Relaxed structures: Fm-3m ScAs(100) on P63mc InN(10-10)

4 cells of ScAs(100) on 3 of InN(10-10), with [001] along [0001]; the film is strained by +4.6% and −2.9% in the plane and −0.1% along its normal. The learned potential PET-MAD placed the film on the substrate, for up to three pairs of terminations. DFT then relaxed up to 6 Å on each side of the interface, with the rest of the substrate held and the rest of the film rigid, and the same atoms of each slab alone.

The interface (20 As, 48 In, 48 N and 20 Sc atoms), relaxed in r2SCAN+rVV10:
136
Lattice="0 5.723 0 -10.6212 0 0 0 0 50.4" pbc="T T F"
N -8.852 3.538 7.194
N -5.312 3.538 7.194
N -1.771 3.538 7.194
In -8.853 5.551 7.483
In -5.313 5.551 7.483
In -1.772 5.551 7.483
In -7.081 2.881 8.125
In -3.54 2.881 8.125
In 0 2.881 8.125
N -7.083 0.724 8.209
N -3.542 0.724 8.209
N -0.002 0.724 8.209
N -7.081 3.559 10.242
N -3.541 3.559 10.242
N -0.001 3.559 10.242
In -7.082 5.714 10.31
In -3.542 5.714 10.31
In -0.001 5.714 10.31
N -8.852 0.715 11.27
N -5.312 0.715 11.27
N -1.772 0.715 11.27
In -8.851 2.888 11.26
In -5.311 2.888 11.26
In -1.771 2.888 11.26
In -8.851 0.011 13.315
In -5.311 0.011 13.315
In -1.77 0.011 13.315
N -8.851 3.566 13.315
N -5.311 3.566 13.315
N -1.77 3.566 13.315
N -7.081 0.705 14.337
N -3.54 0.705 14.337
N 0 0.705 14.337
In -7.081 2.872 14.337
In -3.54 2.872 14.337
In 0 2.872 14.337
In -7.081 0.011 16.381
In -3.54 0.011 16.381
In 0 0.011 16.381
N -7.081 3.566 16.381
N -3.54 3.566 16.381
N 0 3.566 16.381
N -8.851 0.705 17.403
N -5.311 0.705 17.403
N -1.77 0.705 17.403
In -8.851 2.872 17.403
In -5.311 2.872 17.403
In -1.77 2.872 17.403
In -8.851 0.011 19.448
In -5.311 0.011 19.448
In -1.77 0.011 19.448
N -8.851 3.566 19.448
N -5.311 3.566 19.448
N -1.77 3.566 19.448
N -7.081 0.705 20.469
N -3.54 0.705 20.469
N 0 0.705 20.469
In -7.081 2.872 20.469
In -3.54 2.872 20.469
In 0 2.872 20.469
In -7.081 0.011 22.514
In -3.54 0.011 22.514
In 0 0.011 22.514
N -7.081 3.566 22.514
N -3.54 3.566 22.514
N 0 3.566 22.514
N -8.851 0.705 23.536
N -5.311 0.705 23.536
N -1.77 0.705 23.536
In -8.851 2.872 23.536
In -5.311 2.872 23.536
In -1.77 2.872 23.536
In -8.85 0.006 25.558
In -5.267 0.018 25.6
In -1.813 0.018 25.6
N -8.85 3.573 25.551
N -5.259 3.571 25.579
N -1.82 3.571 25.579
In -7.066 2.864 26.51
In -0.013 2.863 26.51
N -7.073 0.708 26.55
N -0.006 0.708 26.55
In -3.54 2.876 26.677
N -3.54 0.695 26.761
N -7.051 3.585 28.506
N -0.027 3.585 28.506
In -10.617 0.007 28.579
In -7.082 0.007 28.579
N -3.539 3.58 28.801
In -3.539 0.053 28.888
N -8.85 0.76 29.553
In -5.402 2.867 29.633
In -1.677 2.867 29.633
In -8.85 2.991 29.578
N -5.436 0.694 29.786
N -1.642 0.694 29.786
As -8.85 0.553 31.528
Sc -6.046 0.566 31.802
Sc -1.031 0.566 31.802
As -6.16 3.469 32.162
As -0.917 3.469 32.162
As -3.539 0.603 32.413
Sc -8.849 3.464 32.376
Sc -3.539 3.476 32.486
As -6.234 0.578 34.925
As -0.843 0.578 34.925
Sc -3.538 0.585 35.039
Sc -6.191 3.434 35
Sc -0.885 3.434 35
As -8.849 3.456 34.985
Sc -8.849 0.599 35.105
As -3.538 3.447 35.062
As -8.849 0.583 37.728
Sc -6.194 0.583 37.728
As -3.538 0.583 37.728
Sc -0.883 0.583 37.728
Sc -8.849 3.444 37.728
As -6.194 3.444 37.728
Sc -3.538 3.444 37.728
As -0.883 3.444 37.728
As -6.196 0.584 40.436
As -0.885 0.584 40.436
As -8.851 3.445 40.436
As -3.541 3.445 40.436
Sc -8.851 0.588 40.463
Sc -3.54 0.588 40.463
Sc -6.196 3.449 40.463
Sc -0.885 3.449 40.463
Sc -6.197 0.59 43.067
Sc -0.886 0.59 43.067
Sc -8.852 3.451 43.067
Sc -3.542 3.451 43.067
As -8.85 0.587 43.249
As -3.54 0.587 43.249
As -6.195 3.448 43.249
As -0.884 3.448 43.249

The strained slab of Fm-3m ScAs(100) alone (20 As and 20 Sc atoms), relaxed in r2SCAN+rVV10:
40
Lattice="0 5.723 0 -10.6212 0 0 0 0 25.6" pbc="T T F"
As -8.847 0.586 7.278
As -3.538 0.586 7.28
As -6.192 3.448 7.28
As -0.881 3.447 7.278
Sc -6.193 0.592 7.462
Sc -0.883 0.591 7.463
Sc -8.849 3.452 7.462
Sc -3.538 3.453 7.463
Sc -8.848 0.586 10.062
As -6.193 0.585 10.093
Sc -3.537 0.585 10.064
As -0.882 0.585 10.094
As -8.848 3.447 10.093
Sc -6.193 3.446 10.064
As -3.537 3.447 10.094
Sc -0.883 3.445 10.063
As -8.845 0.583 12.802
Sc -6.19 0.583 12.802
As -3.535 0.583 12.802
Sc -0.879 0.583 12.802
Sc -8.845 3.445 12.802
As -6.19 3.445 12.802
Sc -3.535 3.445 12.802
As -0.879 3.445 12.802
Sc -8.847 0.588 15.536
As -6.192 0.584 15.509
Sc -3.537 0.588 15.536
As -0.882 0.584 15.509
As -8.848 3.446 15.509
Sc -6.192 3.45 15.536
As -3.537 3.446 15.509
Sc -0.881 3.45 15.536
Sc -6.193 0.59 18.14
Sc -0.883 0.59 18.14
Sc -8.849 3.452 18.14
Sc -3.538 3.452 18.14
As -8.847 0.587 18.322
As -3.536 0.587 18.322
As -6.191 3.449 18.322
As -0.881 3.449 18.322
